Relaxed point defects in Zr12CN23Li25 (Cm)

Each is one defect in a periodic cell, named by the atoms that it adds and removes. Nearby atoms may have rearranged, and its site needn't be the most stable one. Unless it was free, the lattice is the bulk crystal's, which may come from another functional.

One N vacancy (C2Li50N45Zr24), relaxed in r2SCAN:
121
Lattice="-10.8901 0 -0.0093 16.3352 -9.8652 0.0139 -0.0002 0 11.3985" pbc="T T T"
Zr -0.033 -3.298 0.002
Zr 5.431 -3.287 0.013
Li -8.116 -0.002 0.064
N 9.644 -8.253 0.939
N 4.203 -8.204 0.946
N -1.224 -4.941 0.944
Li 2.069 -4.923 0.944
N 4.223 -4.916 0.946
Li -3.349 -1.673 0.922
N -1.234 -1.668 0.925
N -6.696 -1.612 0.925
Li 12.994 -8.208 0.952
Li 7.506 -8.056 1.008
Li 7.526 -4.924 0.959
Li 2.073 -1.812 0.996
C 6.681 -9.852 1.856
N 1.212 -6.596 1.893
Li 8.825 -6.571 1.914
Li 3.333 -6.541 1.882
N 6.639 -6.538 1.91
N -4.241 -3.27 1.885
Li -2.091 -3.283 1.904
N 1.202 -3.332 1.899
Li 3.373 -3.311 1.924
N -4.223 -0.002 1.901
Li -2.113 -0.037 1.863
Li 8.873 -9.836 2.067
Zr 5.358 -8.244 2.727
Zr -0.018 -4.915 2.845
Zr -5.421 -1.654 2.835
Zr 0.009 -1.607 2.825
Zr 10.931 -8.201 2.85
Zr 5.434 -4.955 2.854
Li -8.808 -0.093 3.7
Li 13.003 -9.857 3.8
N 15.114 -9.854 3.784
Li 2.098 -6.568 3.806
N 4.229 -6.559 3.817
N 9.683 -6.579 3.798
Li 7.526 -6.501 3.762
Li -3.358 -3.322 3.785
N -1.229 -3.322 3.812
Li 2.051 -3.289 3.774
N 4.236 -3.286 3.797
N -6.689 -0.007 3.868
Li 3.387 -8.215 4.732
N 12.117 -8.218 4.749
Li 8.896 -8.133 4.679
Li 3.328 -4.882 4.735
Li -7.497 -1.772 4.667
N -4.215 -1.655 4.737
Li -2.105 -1.685 4.706
Li -2.089 -4.949 4.764
N 1.214 -4.934 4.752
N 6.641 -4.928 4.76
N 1.255 -1.633 4.767
Zr 10.941 -9.857 5.704
Zr 0.008 -6.575 5.696
Zr -5.423 -3.26 5.679
Zr -0.011 -3.325 5.681
Zr 5.327 -6.481 5.754
Li -8.124 -0.067 5.802
Zr -0.095 -0.093 5.753
N 9.646 -8.255 6.637
N 4.228 -8.198 6.621
Li 13.001 -8.209 6.639
N -1.213 -4.939 6.641
N 4.21 -4.933 6.645
Li 7.516 -4.931 6.646
N -1.236 -1.652 6.626
N -6.694 -1.612 6.619
Li -3.335 -1.645 6.638
Li 2.082 -4.949 6.656
Li 2.057 -1.833 6.694
Li 7.555 -8.052 6.774
C 6.693 -9.864 7.53
Li 14.232 -9.862 7.636
N 1.215 -6.601 7.595
N 6.641 -6.522 7.591
Li 8.834 -6.53 7.617
N -4.232 -3.263 7.592
Li -2.085 -3.292 7.603
N 1.215 -3.342 7.608
Li 3.38 -3.302 7.621
N -4.221 0.001 7.602
Li 3.334 -6.585 7.653
Li -7.453 -0.017 7.763
Zr 5.462 -8.254 8.523
Zr -5.402 -1.656 8.547
Zr 10.922 -8.202 8.556
Zr 0 -4.913 8.555
Zr 5.452 -4.932 8.579
Zr 0.034 -1.63 8.556
Li 7.512 -9.842 9.427
Li 12.996 -9.862 9.509
Li 2.088 -6.563 9.522
Li 7.517 -6.566 9.474
N 9.683 -6.574 9.496
N 4.221 -6.547 9.52
Li -3.345 -3.294 9.507
N -1.22 -3.309 9.501
Li 2.07 -3.319 9.497
N 4.239 -3.291 9.491
N -1.227 0.001 9.469
N 9.646 -9.864 9.582
Li -7.508 -1.754 10.344
Li 3.367 -8.216 10.427
Li 8.83 -8.099 10.38
Li -2.094 -4.95 10.445
N 6.658 -4.93 10.449
N -4.223 -1.645 10.433
Li -2.082 -1.646 10.423
N 6.706 -8.217 10.455
N 12.117 -8.218 10.45
N 1.208 -4.942 10.453
Li 3.353 -4.923 10.46
N 1.269 -1.63 10.455
Zr 10.941 -9.86 11.399
Zr 0.003 -6.569 11.392
Zr 5.442 -6.561 11.364
Zr 0.002 -0.019 11.388
